Relaxed crystal structures

FeSbAs (Pmn21), relaxed in r2SCAN:
{"group": "Pmn2_1", "cell": {"a": 3.305, "b": 5.34, "c": 6.28}, "sites": [["Fe", "2a", 0, 0.2212, 0], ["Sb", "2a", 0, 0.4382, 0.3671], ["As", "2a", 0, 0.0519, 0.6477]]}

NaFe2As2 (Pm), relaxed in r2SCAN:
{"group": "Pm", "cell": {"a": 3.815, "b": 3.833, "c": 7.007, "beta": 104.02}, "sites": [["Na", "1a", 0, 0, 0], ["Fe", "1a", 0.2654, 0, 0.5629], ["Fe", "1b", 0.7909, 0.5, 0.5573], ["As", "1a", 0.6533, 0, 0.3422], ["As", "1b", 0.4037, 0.5, 0.7813]]}

BaFeAs2 (Imm2), relaxed in r2SCAN:
{"group": "Imm2", "cell": {"a": 23.222, "b": 4.054, "c": 4.167}, "sites": [["Ba", "4c", 0.1132, 0, 0], ["Fe", "4c", 0.2508, 0, 0.4978], ["As", "4c", 0.3087, 0, -0.0023], ["As", "2a", 0, 0, 0.4848], ["As", "2b", 0, 0.5, 0.1064]]}

Na3Fe4As4 (P4mm), relaxed in r2SCAN:
{"group": "P4mm", "cell": {"a": 5.598, "c": 7.061}, "sites": [["Fe", "4d", 0.2537, 0.2537, 0], ["As", "1a", 0, 0, 0.802], ["As", "1b", 0.5, 0.5, 0.7844], ["As", "2c", 0.5, 0, 0.2019], ["Na", "1b", 0.5, 0.5, 0.3522], ["Na", "2c", 0.5, 0, 0.6293]]}

Li5Fe4As4 (P4mm), relaxed in r2SCAN:
{"group": "P4mm", "cell": {"a": 5.666, "c": 6.271}, "sites": [["Fe", "4d", 0.2659, 0.2659, 0], ["As", "1a", 0, 0, 0.796], ["As", "1b", 0.5, 0.5, 0.7315], ["As", "2c", 0.5, 0, 0.247], ["Li", "4d", 0.2332, 0.2332, 0.522], ["Li", "1b", 0.5, 0.5, 0.2972]]}

MgFeAs (Pnma), relaxed in r2SCAN:
{"group": "Pnma", "cell": {"a": 6.834, "b": 3.826, "c": 7.388}, "sites": [["Mg", "4c", 0.0404, 0.25, 0.68], ["Fe", "4c", 0.1048, 0.25, 0.0531], ["As", "4c", 0.7456, 0.25, 0.1287]]}

LiFe2As2 (P21), relaxed in r2SCAN:
{"group": "P2_1", "cell": {"a": 3.834, "b": 6.37, "c": 7.602, "beta": 95.96}, "sites": [["Li", "2a", 0.212, 0, 0.2591], ["Fe", "2a", 0.2381, 0.5147, 0.3656], ["Fe", "2a", 0.2519, 0.1067, 0.87], ["As", "2a", 0.2339, 0.3906, 0.0689], ["As", "2a", 0.2495, 0.2293, 0.571]]}

LiFeAs (Pnma), relaxed in PBE:
{"group": "Pnma", "cell": {"a": 6.66, "b": 3.726, "c": 6.966}, "sites": [["Li", "4c", 0.0229, 0.25, 0.6643], ["Fe", "4c", 0.1218, 0.25, 0.0487], ["As", "4c", 0.7717, 0.25, 0.1393]]}
